Relaxed surfaces of LiCsB2C14 (P2/m)

Miller indices refer to the conventional cell with roughly a = 4.4 Å, b = 5.0 Å, c = 9.9 Å, beta = 93.5°. A slab's termination, or an adsorbate's site, needn't be the most stable one. Unless it was free, the lattice is the bulk crystal's, which may come from another functional.

A (211) slab (12 B, 84 C, 6 Cs and 6 Li atoms), relaxed in r2SCAN with the first 39 atoms held:
108
Lattice="10.9867 0 0 -4.5039 10.1142 0 0 0 28.1698" pbc="T T F"
C 4.9 3.688 12.096
C 2.723 9.893 12.168
C 6.338 3.74 12.291
B 4.218 9.931 12.34
Li 3.476 1.81 12.464
B 9.217 3.802 12.588
C -3.891 9.993 12.637
C -0.275 3.84 12.759
C -2.453 10.045 12.832
C 2.549 3.918 13.089
C 0.487 10.112 13.112
C 3.994 3.94 13.198
C 6.4 0.036 13.294
Cs -1.088 7.093 13.44
C 6.914 4.035 13.587
C 9.319 0.131 13.682
C 10.764 0.154 13.792
C 8.322 4.074 13.768
C 0.276 4.14 14.049
C 2.602 0.231 14.121
C 1.714 4.193 14.243
B 4.097 0.269 14.292
Li 9.838 2.262 14.417
B 4.592 4.254 14.541
C 6.976 0.331 14.59
C 6.087 4.292 14.712
C 8.413 0.384 14.785
C 8.912 4.37 15.041
C 0.367 0.45 15.065
C 1.775 0.489 15.247
C -0.63 4.393 15.151
Cs 5.274 7.545 15.393
C 2.29 4.487 15.539
C 4.695 0.583 15.635
C 6.14 0.606 15.745
C 3.698 4.526 15.721
C 6.638 4.593 16.001
C 8.964 0.684 16.074
B 10.46 0.722 16.245
Li 1.944 0.822 8.449
C 3.238 2.892 8.402
Cs -1.931 6.358 8.422
C 4.493 2.962 8.453
C 9.014 3.016 8.843
B 7.643 3.103 8.787
C 5.393 9.222 8.861
B 1.725 9.488 8.923
C 6.633 9.266 9.023
C -1.088 9.471 9.079
C 0.773 3.006 9.244
C 2.136 3.061 9.236
C 0.26 9.429 9.367
C 5.194 3.178 9.671
C 2.961 9.453 9.722
C 6.586 3.276 9.808
C 4.41 9.456 9.831
C -1.46 3.296 10.136
C -3.568 9.468 10.17
B -2.049 9.52 10.303
Li 8.181 1.489 10.379
C -0.027 3.306 10.357
B 2.844 3.306 10.641
C 4.348 3.351 10.808
C 0.733 9.55 10.754
Cs 3.615 6.494 10.887
C 2.145 9.605 10.942
C 7.186 3.528 11.116
C 5.091 9.684 11.121
C 8.616 3.54 11.237
C 6.519 9.704 11.31
C 0.555 3.586 11.645
C -1.548 9.798 11.708
C 1.958 3.598 11.815
C -0.115 9.821 11.858
C 8.063 4.689 16.169
C 2.378 0.749 16.454
Li 5.212 2.7 16.458
B -0.032 4.66 16.498
C 3.774 0.823 16.725
C 1.459 4.705 16.677
C 4.313 4.836 16.975
C 6.673 0.916 17.092
C 5.749 4.896 17.123
C 8.145 0.931 17.245
C 8.611 5.141 17.447
C 0.181 0.959 17.571
C 1.615 0.968 17.598
C -0.98 4.981 17.654
Cs 0.719 8.103 17.734
C 2.046 5.011 17.958
C 4.008 1.133 18.121
C 3.443 5.125 18.097
Li 0.743 3.09 18.321
B 5.598 1.181 18.364
C 7.816 5.724 18.408
B 6.366 5.442 18.453
C 8.854 1.17 18.553
C 2.562 1.226 18.697
C 10.335 1.193 18.723
C -0.137 5.177 18.72
C 1.089 5.2 19.006
C 4.156 5.538 19.204
C 6.6 1.353 19.482
C 7.845 1.357 19.514
C 5.318 5.816 19.535
C 1.596 1.437 19.736
C 0.326 1.423 19.782
Cs 7.215 8.211 20.326

A (212) slab (12 B, 84 C, 6 Cs and 6 Li atoms), relaxed in r2SCAN with the first 44 atoms held:
108
Lattice="10.905 0 0 -1.8723 10.826 0 0 0 27.4175" pbc="T T F"
C 4.833 0.689 11.585
C 7.573 8.881 11.771
B 4.229 3.506 11.866
C 7.285 10.298 11.875
C 3.907 4.967 12.028
Cs 0.772 3.6 12.106
Li 5.288 9.013 12.106
C 8.542 2.232 12.185
B 8.22 3.694 12.346
C 3.291 7.727 12.337
C 3.004 9.144 12.441
C 7.616 6.51 12.627
C 4.217 1.167 12.806
C 7.285 7.912 12.81
C 3.907 2.543 12.977
C 6.67 10.79 13.073
C 8.232 1.339 13.245
C 3.291 5.42 13.241
C 2.961 6.822 13.423
C 7.573 4.188 13.609
C 7.285 5.605 13.713
B 2.357 9.639 13.704
C 3.907 0.274 13.866
Li 5.288 4.32 13.944
Cs -1.1 9.733 13.944
C 6.67 8.365 14.023
C 3.291 3.034 14.175
B 6.347 9.827 14.184
C 3.004 4.451 14.279
C 7.616 1.817 14.466
C 7.285 3.219 14.648
C 2.345 7.3 14.644
C 2.035 8.675 14.816
C 6.67 6.097 14.911
C 3.291 0.727 15.079
C 6.359 7.472 15.083
C 2.961 2.129 15.261
C 5.701 10.321 15.447
B 2.357 4.946 15.543
C 7.285 0.912 15.551
C 2.035 6.407 15.704
Cs 9.805 5.04 15.782
Li 3.416 10.453 15.782
C 6.67 3.672 15.861
Cs 2.562 3.477 7.702
B 5.889 2.215 8.346
C 5.674 3.575 8.258
Li 6.02 9.463 8.451
C 5.009 7.627 8.728
C 0.377 0.947 8.879
C 5.018 6.395 8.925
B 10.453 2.038 9.084
C 9.634 5.127 9.141
Cs 0.899 9.59 9.236
C 4.448 10.597 9.19
C 5.813 1.079 9.286
C 9.255 6.292 9.37
C 5.099 3.954 9.519
C 8.251 9.544 9.462
C 10.471 0.028 9.651
C 4.779 5.333 9.78
C 9.514 2.742 9.97
B 4.302 8.219 10.018
Li 7.112 3.005 10.141
C 9.231 4.127 10.081
C 4.045 9.713 10.221
C 8.585 6.997 10.343
B 8.158 8.431 10.446
C 5.117 1.594 10.483
C 4.815 2.994 10.583
C 9.6 0.4 10.866
C 9.178 1.77 10.996
C 4.194 5.862 10.986
C 3.911 7.243 11.131
C 8.567 4.666 11.245
C 8.268 6.051 11.416
C 3.324 10.118 11.416
B 6.354 5.127 16.011
C 1.428 9.178 15.989
C 1.095 10.576 16.125
C 5.713 7.94 16.297
C 2.282 2.601 16.468
C 5.403 9.35 16.467
C 2.014 3.982 16.635
C 6.662 1.405 16.763
C 6.334 2.783 16.893
C 1.495 6.865 16.937
C 1.141 8.235 17.052
C 5.636 5.596 17.243
C 5.354 6.978 17.327
B 2.2 0.191 17.373
C 1.877 1.648 17.496
C 4.765 9.816 17.698
C 1.451 4.605 17.847
B 6.342 0.446 17.932
C 5.633 3.34 18.07
C 1.341 5.987 18.05
C 0.458 8.868 18.07
C 5.191 4.67 18.202
C -0.094 9.931 18.419
C 4.639 7.474 18.492
C 4.543 8.72 18.478
C 1.265 2.325 18.558
C 1.163 3.546 18.747
C 5.487 2.282 18.969
Li 3.438 5.682 19.027
Cs 9.609 0.133 19.129
C 5.756 1.093 19.193

A (21-2) slab (12 B, 84 C, 6 Cs and 6 Li atoms), relaxed in r2SCAN with the first 40 atoms held:
108
Lattice="10.6595 0 0 1.667 10.8595 0 0 0 27.8319" pbc="T T F"
C 11.637 9.766 11.939
C 3.742 0.3 12.143
C 10.252 0.287 12.112
B 4.032 1.768 12.307
C 10.797 3.178 12.382
C 4.581 4.596 12.588
C 11.079 4.59 12.573
C 4.863 6.007 12.78
B 11.629 7.417 12.855
C 5.409 8.898 13.049
C 11.919 8.886 13.018
C 5.691 10.28 13.222
C 0.138 0.8 13.335
C 0.399 2.222 13.439
Cs 7.83 2.253 13.518
Li 3.334 7.683 13.518
C 4.602 2.285 13.597
C 4.863 3.707 13.701
C 0.978 5.087 13.814
C 1.259 6.468 13.987
C 5.409 6.481 14.018
B 5.699 7.949 14.181
C 1.805 9.359 14.256
C 2.087 10.771 14.448
C 6.248 10.777 14.463
C 4.863 1.329 14.654
B 0.969 2.739 14.729
C 1.259 4.207 14.893
C 5.409 4.22 14.924
C 5.691 5.601 15.097
C 1.805 6.981 15.21
C 2.066 8.403 15.313
Li 3.334 3.005 15.393
Cs 9.497 8.434 15.393
C 6.269 8.466 15.472
C 6.53 9.888 15.576
C 0.978 0.408 15.689
C 1.259 1.79 15.861
C 5.409 1.802 15.893
B 5.699 3.27 16.056
C 10.125 8.418 8.321
C 10.043 9.651 8.475
Li 2.15 6.373 8.595
Cs 5.973 1.098 8.736
C 9.156 1.785 8.926
C 9.434 3.006 8.911
C 2.991 3.118 8.997
C 3.201 4.345 9.133
C 10.383 7.355 9.14
B 3.949 10.376 9.144
B 10.419 5.925 9.161
C 3.605 7.598 9.268
C 3.986 8.895 9.508
C 10.683 10.196 9.638
C 2.875 0.673 9.833
C 9.273 0.695 9.757
C 3.131 2.096 9.938
C 10.023 3.593 10.067
C 10.393 4.932 10.202
C 3.748 5.053 10.226
B 3.984 6.554 10.37
C 10.838 7.839 10.504
C 11.055 9.258 10.691
C 4.643 9.265 10.769
B 9.921 1.254 11.02
C 4.919 10.648 10.953
C 3.718 2.702 11.149
Cs 7.642 6.886 11.083
C 10.239 2.711 11.157
C 4.016 4.102 11.314
C 10.859 5.481 11.455
C 11.075 6.896 11.552
Li 1.634 1.47 11.675
C 4.566 6.967 11.71
C 4.862 8.372 11.846
C 1.819 4.69 16.121
C 6.23 6.128 16.249
C 2.104 6.087 16.325
C 6.503 7.499 16.52
B 2.621 8.93 16.615
C 2.916 10.404 16.783
C 7.076 10.346 16.878
C 5.679 0.932 17.021
C 1.757 2.299 17.092
C 2.074 3.707 17.163
Li 4.974 9.286 17.2
C 6.268 3.905 17.322
C 6.494 5.315 17.347
C 2.704 6.531 17.599
C 2.924 7.935 17.718
C 6.981 7.665 17.881
C 1.781 0.144 18.041
Cs 9.799 4.191 18.064
B 7.33 9.217 18.095
C 1.95 1.518 18.261
C 6.207 1.579 18.277
B 2.688 4.398 18.287
C 6.455 3.038 18.449
C 6.945 6.195 18.433
C 3.111 5.669 18.679
C 3.495 8.659 18.804
C 3.661 9.897 18.931
C 6.366 0.527 19.197
C 7.872 10.148 19.17
Li 4.821 6.588 19.311
C 6.877 3.962 19.479
C 7.047 5.218 19.491
Cs 11.263 10.223 19.591

A (310) slab (16 B, 112 C, 8 Cs and 8 Li atoms), relaxed in r2SCAN:
144
Lattice="9.8579 0 0 -0.1343 15.7387 0 0 0 27.3154" pbc="T T F"
Cs 4.677 10.311 7.464
Li 8.584 1.01 7.716
Cs 4.905 1.29 8.038
C 7.731 4.991 8.427
B 2.23 7.027 8.441
C 2.108 14.066 8.44
C 7.683 6.227 8.459
C 2.342 8.432 8.459
C 7.629 15.032 8.5
C 2.008 15.292 8.655
B 7.581 12.22 8.848
C 7.781 2.506 8.895
C 7.641 13.655 8.921
C 2.186 11.535 9.012
C 7.577 9.509 9.211
C 7.729 3.869 9.281
C 2.039 12.925 9.283
C 2.084 3.113 9.41
C 1.99 5.903 9.351
C 7.647 10.873 9.56
C 7.737 0.087 9.724
C 2.02 9.067 9.67
C 1.919 4.422 9.773
B 7.723 6.944 9.797
C 1.99 0.243 9.882
C 7.732 1.532 9.941
C 1.971 10.534 10.002
Li 0.068 11.927 10.046
B 1.914 1.773 10.203
C 7.7 8.462 10.16
C 7.675 13.62 10.444
C 1.708 6.716 10.544
C 1.819 13.508 10.628
C 7.703 4.423 10.666
C 1.729 8.151 10.778
C 7.723 5.832 10.949
C 1.754 14.924 10.93
C 7.641 14.974 10.869
C 7.762 11.191 10.993
Cs 4.708 7.219 11.075
C 1.634 4.481 11.202
B 7.688 2.007 11.399
C 1.754 10.958 11.381
C 7.777 12.573 11.36
Li 9.572 7.315 11.492
C 1.548 5.806 11.63
C 7.726 8.761 11.587
C 1.694 2.052 11.713
C 7.681 3.485 11.738
B 1.711 12.445 11.716
C 7.776 10.164 11.984
C 1.568 3.434 12.13
C 1.603 8.625 12.14
C 7.636 15.383 12.228
C 7.672 6.261 12.325
C 1.604 15.303 12.321
C 7.69 1.018 12.545
C 1.644 10.013 12.461
C 7.688 7.693 12.587
C 1.64 0.964 12.682
B 7.779 12.986 12.804
Li 9.518 2.373 12.896
C 1.452 6.19 12.963
C 7.643 3.891 13.116
C 1.57 12.879 13.149
B 1.5 7.646 13.289
C 7.68 14.415 13.251
Cs 4.568 2.555 13.35
C 7.787 10.558 13.379
C 1.553 14.303 13.401
C 1.418 3.833 13.502
C 7.616 5.304 13.452
C 7.768 11.911 13.813
C 7.634 1.441 13.914
C 1.399 5.187 13.936
C 1.571 10.441 13.864
B 7.687 8.099 14.026
Cs 4.619 13.189 13.965
C 1.507 1.33 14.065
C 7.616 2.865 14.166
C 1.544 11.854 14.199
C 7.735 9.554 14.353
Li 9.526 13.371 14.419
B 1.407 2.758 14.512
C 7.547 14.78 14.634
C 1.498 8.052 14.729
C 1.496 14.726 14.77
C 7.543 5.731 14.854
C 7.583 0.442 14.994
C 1.515 9.483 14.991
C 1.551 0.362 15.088
C 7.584 7.12 15.176
C 7.618 12.31 15.186
C 1.411 5.58 15.331
B 7.476 3.3 15.6
C 1.506 12.259 15.578
C 7.493 13.693 15.603
C 1.461 6.983 15.728
C 7.639 9.938 15.685
Li 9.472 8.429 15.823
C 7.432 4.787 15.934
B 1.498 13.738 15.916
C 1.409 3.171 15.955
C 7.553 11.264 16.114
Cs 4.479 8.525 16.241
C 1.425 4.553 16.323
C 1.546 0.77 16.447
C 7.433 0.82 16.385
C 1.464 9.912 16.366
C 7.458 7.594 16.537
C 1.484 11.322 16.649
C 7.367 2.237 16.687
C 7.478 9.029 16.771
C 1.511 2.125 16.872
B 7.273 13.971 17.113
C 1.487 7.282 17.155
Li 9.118 3.817 17.269
C 7.216 5.21 17.313
C 1.454 14.213 17.375
C 7.196 15.502 17.434
B 1.463 8.8 17.518
C 7.267 11.323 17.542
C 7.166 6.678 17.645
C 1.45 15.657 17.591
C 1.54 4.872 17.755
C 7.102 12.632 17.906
C 7.147 2.82 18.032
C 7.197 9.842 17.965
C 1.458 11.876 18.034
C 1.61 6.235 18.104
C 7.001 4.209 18.303
C 1.546 2.09 18.394
C 1.406 13.239 18.421
B 1.605 3.525 18.467
C 7.178 0.453 18.66
C 1.558 0.712 18.815
C 7.079 1.679 18.876
C 6.844 7.312 18.857
B 6.956 8.718 18.875
C 1.503 9.517 18.856
C 1.456 10.753 18.889
Cs 4.282 14.455 19.277
Li 0.603 14.734 19.599
Cs 4.51 5.433 19.851

A (310) slab (16 B, 112 C, 8 Cs and 8 Li atoms), relaxed in r2SCAN:
144
Lattice="9.8579 0 0 -0.1343 15.7387 0 0 0 27.3154" pbc="T T F"
Cs 4.668 10.362 7.459
Li 8.66 0.986 7.718
Cs 4.953 1.314 8.051
C 7.788 4.966 8.419
C 2.15 14.092 8.448
C 7.736 6.202 8.452
B 2.276 7.054 8.456
C 2.383 8.461 8.471
C 7.697 15.009 8.493
C 2.056 15.317 8.669
B 7.654 12.195 8.837
C 7.841 2.481 8.891
C 7.7 13.629 8.913
C 2.195 11.563 9.024
C 7.635 9.487 9.21
C 7.783 3.845 9.275
C 2.068 12.951 9.293
C 2.111 3.138 9.415
C 2.025 5.928 9.36
C 7.704 10.849 9.552
C 7.789 0.062 9.715
C 2.049 9.093 9.682
C 1.957 4.448 9.783
B 7.757 6.919 9.791
C 2.024 0.27 9.894
C 7.785 1.507 9.933
C 1.997 10.561 10.014
Li 0.096 11.957 10.057
B 1.945 1.799 10.212
C 7.731 8.436 10.153
C 7.707 13.594 10.436
C 1.737 6.742 10.552
C 1.841 13.533 10.638
C 7.742 4.398 10.659
C 1.753 8.177 10.787
C 7.754 5.807 10.942
C 7.673 14.948 10.86
C 1.774 14.95 10.94
C 7.781 11.167 10.987
Cs 4.735 7.233 11.085
C 1.669 4.507 11.21
B 7.724 1.982 11.392
C 1.776 10.984 11.392
C 7.785 12.547 11.354
Li 9.597 7.31 11.492
C 1.575 5.832 11.638
C 7.748 8.736 11.582
C 1.715 2.078 11.721
C 7.712 3.46 11.73
B 1.725 12.471 11.726
C 7.785 10.138 11.978
C 1.592 3.46 12.138
C 1.617 8.651 12.148
C 7.653 15.357 12.22
C 7.694 6.236 12.317
C 1.61 15.328 12.33
C 7.713 0.993 12.537
C 1.651 10.039 12.47
C 7.707 7.666 12.58
C 1.65 0.99 12.69
B 7.772 12.96 12.797
Li 9.535 2.375 12.9
C 1.466 6.216 12.969
C 7.659 3.865 13.109
C 1.563 12.905 13.158
C 7.677 14.389 13.243
B 1.504 7.672 13.296
Cs 4.58 2.555 13.356
C 7.627 5.278 13.444
C 7.778 10.532 13.373
C 1.544 14.329 13.41
C 1.435 3.86 13.508
C 7.752 11.885 13.807
C 7.642 1.415 13.906
C 1.409 5.213 13.942
C 1.559 10.466 13.872
B 7.683 8.073 14.019
Cs 4.607 13.189 13.959
C 1.509 1.356 14.072
C 7.623 2.839 14.158
C 1.527 11.879 14.207
C 7.721 9.528 14.346
Li 9.509 13.369 14.416
B 1.415 2.785 14.518
C 7.537 14.755 14.626
C 1.48 8.078 14.736
C 7.536 5.706 14.845
C 1.474 14.752 14.778
C 7.577 0.416 14.986
C 1.493 9.508 14.998
C 1.533 0.388 15.095
C 7.57 7.094 15.167
C 7.595 12.284 15.178
C 1.402 5.606 15.337
B 7.461 3.274 15.59
C 1.474 12.285 15.585
C 7.472 13.667 15.594
C 1.439 7.009 15.734
C 7.611 9.912 15.678
Li 9.447 8.434 15.824
C 7.41 4.76 15.923
B 1.462 13.763 15.924
C 1.402 3.198 15.961
C 7.518 11.238 16.105
Cs 4.452 8.511 16.23
C 1.405 4.578 16.328
C 7.413 0.794 16.375
C 1.433 9.937 16.373
C 1.513 0.796 16.455
C 7.434 7.568 16.528
C 7.346 2.211 16.677
C 1.444 11.346 16.656
C 7.449 9.002 16.763
C 1.479 2.15 16.88
B 7.242 13.945 17.103
C 1.455 7.309 17.162
Li 9.091 3.787 17.258
C 7.19 5.184 17.301
C 1.402 14.238 17.382
C 7.163 15.475 17.422
B 1.429 8.826 17.525
C 7.23 11.297 17.532
C 7.138 6.652 17.633
C 1.398 15.683 17.6
C 1.483 4.895 17.764
C 7.076 12.607 17.9
C 7.119 2.794 18.022
C 7.162 9.817 17.956
C 1.403 11.899 18.041
C 1.551 6.257 18.106
C 6.992 4.182 18.292
C 1.487 2.115 18.402
C 1.345 13.263 18.424
B 1.533 3.549 18.479
C 7.13 0.428 18.646
C 1.489 0.735 18.822
C 6.804 7.284 18.844
C 7.036 1.653 18.867
B 6.911 8.691 18.859
C 1.451 9.543 18.863
C 1.398 10.778 18.896
Cs 4.234 14.43 19.265
Li 0.527 14.759 19.597
Cs 4.518 5.383 19.856

A (011) slab (12 B, 84 C, 6 Cs and 6 Li atoms), relaxed in r2SCAN with the first 38 atoms held:
108
Lattice="8.7392 0 0 0.3029 11.0675 0 0 0 29.8416" pbc="T T F"
Cs 4.521 8.977 12.677
Cs 8.891 8.977 12.677
C 0.626 5.71 12.909
C 3.562 5.699 12.891
C 4.996 5.71 12.909
C 7.932 5.699 12.891
C 1.538 1.738 13.549
C 5.907 1.738 13.549
C 2.986 1.734 13.552
C 7.356 1.734 13.552
B 2.807 6.294 14.05
B 7.176 6.294 14.05
C 1.304 6.291 14.051
C 5.674 6.291 14.051
C 0.807 2.296 14.632
C 5.177 2.296 14.632
C 3.743 2.304 14.651
C 8.113 2.304 14.651
Li 4.37 4.591 14.921
Li 8.739 4.591 14.921
C 0.626 6.877 15.19
C 3.562 6.885 15.21
C 4.996 6.877 15.19
C 7.932 6.885 15.21
B 1.563 2.887 15.792
C 3.066 2.89 15.791
B 5.932 2.887 15.792
C 7.435 2.89 15.791
C 1.383 7.448 16.29
C 2.832 7.443 16.292
C 5.753 7.448 16.29
C 7.202 7.443 16.292
C 3.743 3.471 16.933
C 8.113 3.471 16.933
C 0.807 3.482 16.951
C 5.177 3.482 16.951
Cs 4.218 0.205 17.164
Cs 8.588 0.205 17.164
Cs 8.766 6.963 8.173
C 3.584 3.432 8.262
C 7.966 3.482 8.268
C 0.41 3.689 8.607
C 4.749 3.714 8.611
C 3.229 10.398 9.231
C 7.626 10.24 9.277
C 1.996 10.456 9.321
C 6.395 10.412 9.398
C 1.32 4.123 9.543
B 2.814 4.078 9.462
C 5.671 4.144 9.538
B 7.159 4.084 9.461
C 1.07 11.008 10.176
C 4.06 11.015 10.205
C 5.446 10.975 10.192
C 8.426 10.971 10.23
Li 4.344 2.335 10.299
Li 8.694 2.296 10.289
C 3.56 4.642 10.681
C 7.925 4.64 10.676
C 0.623 4.659 10.699
C 4.993 4.671 10.699
B 1.564 0.611 11.301
C 3.063 0.603 11.303
B 5.939 0.58 11.323
C 7.435 0.571 11.32
C 1.385 5.178 11.806
C 2.831 5.161 11.789
C 5.755 5.181 11.806
C 7.199 5.165 11.789
C 3.74 1.193 12.44
C 8.111 1.186 12.445
C 0.801 1.205 12.452
C 5.169 1.203 12.452
C 0.629 7.988 17.401
C 3.569 7.976 17.39
C 4.997 7.995 17.397
C 7.94 7.978 17.389
C 2.985 4.003 18.036
C 7.354 4 18.035
C 1.538 4.02 18.052
C 5.91 4.016 18.052
C 1.306 8.578 18.539
B 2.805 8.57 18.541
C 5.674 8.61 18.521
B 7.17 8.601 18.519
C 3.746 4.523 19.143
C 8.116 4.51 19.143
C 0.81 4.539 19.16
C 5.183 4.541 19.165
Li 8.765 6.846 19.542
Li 4.415 6.885 19.553
C 0.612 9.234 19.637
C 4.986 9.278 19.612
C 7.966 9.274 19.65
C 3.602 9.241 19.665
C 7.438 5.037 20.304
C 3.05 5.058 20.299
B 1.556 5.103 20.379
B 5.95 5.097 20.381
C 7.017 9.836 20.443
C 2.677 9.793 20.521
C 1.443 9.85 20.611
C 5.786 10.009 20.565
C 3.96 5.493 21.235
C 8.36 5.467 21.231
C 0.786 5.75 21.58
C 5.142 5.7 21.574
Cs 4.342 2.218 21.668

A (21-2) slab (12 B, 84 C, 6 Cs and 6 Li atoms), relaxed in r2SCAN with the first 40 atoms held:
108
Lattice="10.6595 0 0 1.667 10.8595 0 0 0 27.5529" pbc="T T F"
C 10.252 4.966 11.67
B 4.032 6.447 11.864
C 10.797 7.857 11.939
C 4.581 9.274 12.146
C 11.079 9.268 12.131
C 4.863 10.686 12.337
B 9.962 1.237 12.412
C 3.742 2.717 12.607
C 10.252 2.705 12.576
C 4.024 4.099 12.78
C 10.797 5.478 12.892
C 11.058 6.9 12.996
Li 1.667 1.502 13.076
Cs 7.83 6.932 13.076
C 4.602 6.964 13.155
C 4.863 8.386 13.259
C 11.637 9.766 13.372
C 10.252 0.287 13.544
C 3.742 0.3 13.575
B 4.032 1.768 13.739
C 10.797 3.178 13.814
C 4.581 4.596 14.021
C 11.079 4.59 14.005
C 4.863 6.007 14.212
B 11.629 7.417 14.287
C 5.409 8.898 14.482
C 11.919 8.886 14.45
C 5.691 10.28 14.654
C 0.138 0.8 14.767
C 0.399 2.222 14.871
C 4.602 2.285 15.029
Cs 7.83 2.253 14.95
Li 3.334 7.683 14.95
C 4.863 3.707 15.133
C 0.978 5.087 15.246
C 1.259 6.468 15.419
C 5.409 6.481 15.45
B 5.699 7.949 15.614
C 1.805 9.359 15.689
C 6.248 10.777 15.895
Cs 5.922 5.954 7.893
Li 10.662 2.341 8.175
C 9.338 6.403 8.405
C 9.484 7.652 8.441
C 3.076 7.758 8.487
C 8.985 1.225 8.667
C 3.268 8.959 8.72
C 2.03 1.376 8.832
B 10.347 10.736 8.781
C 9.407 3.9 9.122
C 2.441 2.486 9.228
C 9.415 5.268 9.182
C 3.086 5.354 9.317
C 3.244 6.743 9.49
C 10.023 8.281 9.606
C 10.331 9.638 9.751
C 3.739 9.692 9.794
B 2.295 0.303 9.943
C 9.313 1.629 10.01
C 9.557 3.056 10.237
C 2.962 3.13 10.335
Cs 6.014 1.007 10.414
C 3.265 4.511 10.455
B 9.955 5.909 10.537
C 3.75 7.378 10.725
C 10.264 7.382 10.692
C 4.024 8.768 10.889
C 10.831 10.166 11.011
C 9.436 0.706 11.113
Li 1.704 6.174 11.118
C 2.893 0.789 11.266
C 3.179 2.197 11.415
C 10.01 3.582 11.501
C 3.76 4.987 11.707
C 2.115 10.753 15.86
C 4.893 1.321 16.069
B 0.919 2.749 16.172
C 1.226 4.21 16.339
C 5.456 4.205 16.354
C 5.719 5.594 16.497
C 1.796 7.007 16.622
C 2.049 8.416 16.775
Li 3.414 2.988 16.887
C 6.268 8.473 16.899
C 6.566 9.862 16.977
C 1.081 0.343 17.097
C 1.243 1.74 17.273
C 5.591 1.751 17.267
B 5.904 3.221 17.453
C 1.792 4.715 17.562
C 2.1 6.084 17.697
C 6.308 6.138 17.697
C 6.548 7.526 17.971
B 2.682 8.935 18.091
C 3.173 10.329 18.092
C 6.032 0.83 18.208
C 7.277 10.383 18.167
C 1.72 2.515 18.31
C 6.626 5.084 18.544
C 1.992 3.715 18.566
C 6.706 3.844 18.631
C 2.642 6.742 18.78
Cs 9.675 6.221 18.931
Li 4.874 9.193 18.912
B 7.406 9.243 19.094
Cs 9.005 0.922 19.183
C 3.049 7.848 19.176
C 7.061 7.918 19.258

A (21-2) slab (12 B, 84 C, 6 Cs and 6 Li atoms), relaxed in r2SCAN with the first 40 atoms held:
108
Lattice="10.6595 0 0 1.667 10.8595 0 0 0 27.5529" pbc="T T F"
C 10.252 4.966 11.67
B 4.032 6.447 11.864
C 10.797 7.857 11.939
C 4.581 9.274 12.146
C 11.079 9.268 12.131
C 4.863 10.686 12.337
B 9.962 1.237 12.412
C 3.742 2.717 12.607
C 10.252 2.705 12.576
C 4.024 4.099 12.78
C 10.797 5.478 12.892
C 11.058 6.9 12.996
Li 1.667 1.502 13.076
Cs 7.83 6.932 13.076
C 4.602 6.964 13.155
C 4.863 8.386 13.259
C 11.637 9.766 13.372
C 10.252 0.287 13.544
C 3.742 0.3 13.575
B 4.032 1.768 13.739
C 10.797 3.178 13.814
C 4.581 4.596 14.021
C 11.079 4.59 14.005
C 4.863 6.007 14.212
B 11.629 7.417 14.287
C 5.409 8.898 14.482
C 11.919 8.886 14.45
C 5.691 10.28 14.654
C 0.138 0.8 14.767
C 0.399 2.222 14.871
C 4.602 2.285 15.029
Cs 7.83 2.253 14.95
Li 3.334 7.683 14.95
C 4.863 3.707 15.133
C 0.978 5.087 15.246
C 1.259 6.468 15.419
C 5.409 6.481 15.45
B 5.699 7.949 15.614
C 1.805 9.359 15.689
C 6.248 10.777 15.895
Cs 5.945 5.872 7.937
Li 10.642 2.335 8.199
C 9.327 6.403 8.403
C 9.498 7.648 8.436
C 3.076 7.758 8.488
C 8.953 1.236 8.673
C 3.265 8.959 8.72
C 2.01 1.378 8.839
B 10.355 10.737 8.784
C 9.346 3.905 9.14
C 2.425 2.487 9.235
C 9.405 5.269 9.183
C 3.079 5.355 9.321
C 3.244 6.744 9.489
C 10.031 8.28 9.602
C 10.344 9.635 9.748
C 3.735 9.692 9.796
B 2.285 0.304 9.947
C 9.288 1.632 10.018
C 9.535 3.058 10.244
C 2.953 3.131 10.339
Cs 6.015 0.968 10.437
C 3.258 4.511 10.458
B 9.955 5.909 10.538
C 3.752 7.377 10.724
C 10.263 7.382 10.691
C 4.023 8.768 10.889
C 10.833 10.164 11.011
C 9.425 0.707 11.116
Li 1.698 6.178 11.123
C 2.889 0.79 11.268
C 3.177 2.198 11.416
C 10.009 3.583 11.503
C 3.758 4.987 11.708
C 2.111 10.753 15.861
C 4.892 1.322 16.07
B 0.924 2.748 16.171
C 1.231 4.21 16.338
C 5.46 4.205 16.352
C 5.721 5.594 16.495
C 1.805 7.006 16.617
C 2.058 8.414 16.771
Li 3.412 2.993 16.886
C 6.266 8.473 16.9
C 6.56 9.863 16.978
C 1.077 0.343 17.1
C 1.246 1.74 17.274
C 5.584 1.755 17.272
B 5.906 3.225 17.453
C 1.804 4.714 17.559
C 2.118 6.083 17.689
C 6.31 6.138 17.695
C 6.542 7.527 17.973
B 2.698 8.926 18.085
C 3.166 10.327 18.091
C 6.002 0.835 18.224
C 7.254 10.387 18.177
C 1.727 2.516 18.309
C 6.634 5.082 18.536
C 2.006 3.715 18.563
C 6.721 3.842 18.631
Cs 9.694 6.328 18.822
C 2.668 6.743 18.767
Li 4.866 9.196 18.939
B 7.377 9.249 19.108
Cs 8.97 1.172 19.222
C 3.08 7.843 19.174
C 7.045 7.921 19.265
